Relaxed surfaces of Mn4Rh3Pt (R-3m)

Miller indices refer to the conventional cell with roughly a = 4.3 Å, c = 21.2 Å. A slab's termination, or an adsorbate's site, needn't be the most stable one. Unless it was free, the lattice is the bulk crystal's, which may come from another functional.

A (11-20) slab (40 Mn, 10 Pt and 30 Rh atoms), relaxed in r2SCAN:
80
Lattice="7.4868 0 0 -2.4956 14.12 0 0 0 22.985" pbc="T T F"
Mn 4.986 0.856 7.127
Mn 0.022 2.65 7.118
Mn 2.473 4.41 7.118
Mn 4.997 6.204 7.127
Mn -0.005 7.916 7.127
Mn 2.518 9.71 7.118
Mn 4.969 11.47 7.118
Mn 0.005 13.264 7.127
Rh 0 0 7.286
Rh 2.528 1.774 7.289
Pt 4.991 3.53 7.307
Rh -0.033 5.286 7.289
Rh 2.496 7.06 7.286
Rh 5.024 8.834 7.289
Pt 0 10.59 7.307
Rh 2.463 12.346 7.289
Rh 3.743 0 9.335
Mn 1.247 0.864 9.333
Rh 6.244 1.781 9.318
Rh 3.738 5.279 9.318
Mn 1.249 6.196 9.333
Rh -1.248 7.06 9.335
Mn 3.742 7.924 9.333
Rh 1.253 8.841 9.318
Rh -1.253 12.339 9.318
Mn 3.745 13.256 9.333
Mn 3.736 2.611 9.359
Pt 1.248 3.53 9.362
Mn 6.246 4.449 9.359
Mn -1.255 9.671 9.359
Pt 3.743 10.59 9.362
Mn 1.255 11.509 9.359
Rh 0 0 11.493
Mn 4.995 0.864 11.493
Rh 2.479 1.772 11.493
Mn -0.016 2.621 11.493
Pt 4.991 3.53 11.493
Mn 2.512 4.439 11.493
Rh 0.016 5.288 11.493
Mn 4.987 6.196 11.493
Rh 2.496 7.06 11.493
Mn 0.004 7.924 11.493
Rh 4.975 8.832 11.493
Mn 2.48 9.681 11.493
Pt 0 10.59 11.493
Mn 5.007 11.499 11.493
Rh 2.512 12.348 11.493
Mn -0.004 13.256 11.493
Rh 3.743 0 13.65
Mn 3.736 2.611 13.626
Pt 1.248 3.53 13.623
Mn 6.246 4.449 13.626
Rh -1.248 7.06 13.65
Mn -1.255 9.671 13.626
Pt 3.743 10.59 13.623
Mn 1.255 11.509 13.626
Mn 1.247 0.864 13.652
Rh 6.244 1.781 13.667
Rh 3.738 5.279 13.667
Mn 1.249 6.196 13.652
Mn 3.742 7.924 13.652
Rh 1.253 8.841 13.667
Rh -1.253 12.339 13.667
Mn 3.745 13.256 13.652
Rh 0 0 15.699
Rh 2.528 1.774 15.696
Pt 4.991 3.53 15.678
Rh -0.033 5.286 15.696
Rh 2.496 7.06 15.699
Rh 5.024 8.834 15.696
Pt 0 10.59 15.678
Rh 2.463 12.346 15.696
Mn 4.986 0.856 15.858
Mn 0.022 2.65 15.868
Mn 2.473 4.41 15.868
Mn 4.997 6.204 15.858
Mn -0.005 7.916 15.858
Mn 2.518 9.71 15.868
Mn 4.969 11.47 15.868
Mn 0.005 13.264 15.858

A (01-18) slab (40 Mn, 10 Pt and 30 Rh atoms), relaxed in r2SCAN:
80
Lattice="4.3225 0 0 0 24.4534 0 0 0 23.0253" pbc="T T F"
Mn 0 1.504 7.073
Mn 0 13.731 7.073
Mn 0 4.551 7.163
Mn 0 7.66 7.195
Mn 0 10.734 7.16
Mn 0 16.778 7.163
Mn 0 19.887 7.195
Mn 0 22.961 7.16
Rh 2.161 0.037 7.33
Pt 2.161 2.982 7.305
Rh 2.161 6.1 7.26
Rh 2.161 9.199 7.297
Rh 2.161 12.264 7.33
Pt 2.161 15.209 7.305
Rh 2.161 18.327 7.26
Rh 2.161 21.426 7.297
Rh 0 3.018 9.333
Rh 0 6.109 9.342
Mn 2.161 7.628 9.32
Mn 2.161 10.687 9.344
Rh 0 15.245 9.333
Rh 0 18.336 9.342
Mn 2.161 19.855 9.32
Mn 2.161 22.914 9.344
Pt 0 0.01 9.377
Mn 2.161 1.516 9.417
Mn 2.161 4.592 9.354
Rh 0 9.18 9.361
Pt 0 12.237 9.377
Mn 2.161 13.742 9.417
Mn 2.161 16.819 9.354
Rh 0 21.407 9.361
Rh 2.161 3.055 11.513
Mn 0 4.567 11.466
Rh 2.161 6.126 11.502
Mn 0 7.629 11.488
Pt 2.161 9.168 11.513
Mn 0 10.707 11.537
Rh 2.161 12.21 11.523
Rh 2.161 15.281 11.513
Mn 0 16.794 11.466
Rh 2.161 18.353 11.502
Mn 0 19.856 11.488
Pt 2.161 21.395 11.513
Mn 0 22.933 11.537
Rh 2.161 24.437 11.523
Mn 0 1.543 11.559
Mn 0 13.769 11.559
Mn 2.161 4.594 13.608
Pt 0 6.099 13.649
Mn 2.161 16.821 13.608
Pt 0 18.326 13.649
Rh 0 0 13.683
Mn 2.161 1.517 13.671
Rh 0 3.091 13.692
Mn 2.161 7.649 13.681
Rh 0 9.156 13.664
Mn 2.161 10.708 13.705
Rh 0 12.227 13.683
Mn 2.161 13.744 13.671
Rh 0 15.318 13.692
Mn 2.161 19.876 13.681
Rh 0 21.383 13.664
Mn 2.161 22.935 13.705
Pt 2.161 3.127 15.72
Rh 2.161 6.072 15.696
Rh 2.161 9.137 15.728
Pt 2.161 15.354 15.72
Rh 2.161 18.299 15.696
Rh 2.161 21.364 15.728
Rh 2.161 0.009 15.765
Mn 0 10.676 15.831
Rh 2.161 12.236 15.765
Mn 0 22.903 15.831
Mn 0 1.558 15.862
Mn 0 7.602 15.865
Mn 0 13.785 15.862
Mn 0 19.829 15.865
Mn 0 4.606 15.952
Mn 0 16.832 15.952

A (0001) slab (16 Mn, 4 Pt and 12 Rh atoms), relaxed in r2SCAN:
32
Lattice="4.3225 0 0 0 7.4868 0 0 0 28.46" pbc="T T F"
Pt 0 2.503 7.401
Mn 2.161 3.826 8.059
Mn 0 7.434 8.094
Rh 2.161 1.274 8.91
Rh 0 4.971 8.977
Mn 2.161 6.258 9.782
Mn 0 2.484 9.911
Rh 2.161 3.763 10.733
Rh 0 7.473 10.698
Mn 2.161 1.248 11.544
Mn 0 4.995 11.562
Rh 0 2.497 12.501
Rh 2.161 6.241 12.471
Mn 0 0 13.311
Mn 2.161 3.744 13.337
Pt 2.161 1.248 14.23
Pt 0 4.991 14.23
Mn 0 2.495 15.149
Mn 2.161 6.238 15.123
Rh 2.161 3.741 15.989
Rh 0 7.485 15.958
Mn 2.161 1.247 16.916
Mn 0 4.987 16.898
Rh 2.161 6.22 17.727
Rh 0 2.509 17.761
Mn 0 0.012 18.549
Mn 2.161 3.724 18.678
Rh 0 5.012 19.482
Rh 2.161 1.222 19.551
Mn 0 2.549 20.366
Mn 2.161 6.155 20.401
Pt 0 7.48 21.058

A (01-15) slab (32 Mn, 8 Pt and 24 Rh atoms), relaxed in r2SCAN:
64
Lattice="4.3225 0 0 0 18.8434 0 0 0 25.5602" pbc="T T F"
Rh 0 18.673 7.355
Mn 0 8.045 7.619
Mn 2.161 17.259 7.641
Rh 2.161 6.477 7.95
Rh 0 15.797 8.022
Mn 0 4.967 8.184
Mn 2.161 14.301 8.245
Pt 2.161 3.443 8.658
Pt 0 12.821 8.733
Mn 0 1.96 8.806
Mn 2.161 11.326 8.763
Rh 2.161 0.479 9.252
Rh 0 9.976 9.36
Mn 2.161 8.483 9.523
Mn 0 17.79 9.669
Rh 0 6.98 9.965
Rh 2.161 16.305 10.05
Mn 2.161 5.491 10.292
Mn 0 14.841 10.395
Rh 0 3.949 10.625
Rh 2.161 13.319 10.707
Mn 2.161 2.484 11.021
Mn 0 11.904 11.136
Pt 0 0.992 11.347
Pt 2.161 10.426 11.372
Mn 0 8.923 11.727
Mn 2.161 18.328 11.708
Rh 2.161 7.475 12.029
Rh 0 16.857 12.128
Mn 0 5.953 12.365
Mn 2.161 15.328 12.458
Rh 2.161 4.475 12.723
Rh 0 13.875 12.837
Mn 0 3.022 13.102
Mn 2.161 12.397 13.195
Rh 2.161 1.492 13.433
Rh 0 10.875 13.531
Mn 2.161 9.426 13.834
Mn 0 0.022 13.853
Pt 0 7.924 14.188
Pt 2.161 17.358 14.214
Mn 2.161 6.445 14.424
Mn 0 15.865 14.539
Rh 0 5.031 14.854
Rh 2.161 14.4 14.935
Mn 2.161 3.508 15.165
Mn 0 12.859 15.268
Rh 0 2.044 15.511
Rh 2.161 11.369 15.596
Mn 2.161 0.559 15.891
Mn 0 9.867 16.038
Rh 2.161 8.373 16.201
Rh 0 17.871 16.309
Pt 2.161 5.529 16.827
Mn 0 7.024 16.797
Mn 2.161 16.389 16.755
Pt 0 14.906 16.903
Mn 0 4.049 17.315
Mn 2.161 13.382 17.376
Rh 2.161 2.552 17.539
Rh 0 11.873 17.61
Mn 0 1.091 17.919
Mn 2.161 10.304 17.941
Rh 2.161 18.52 18.206
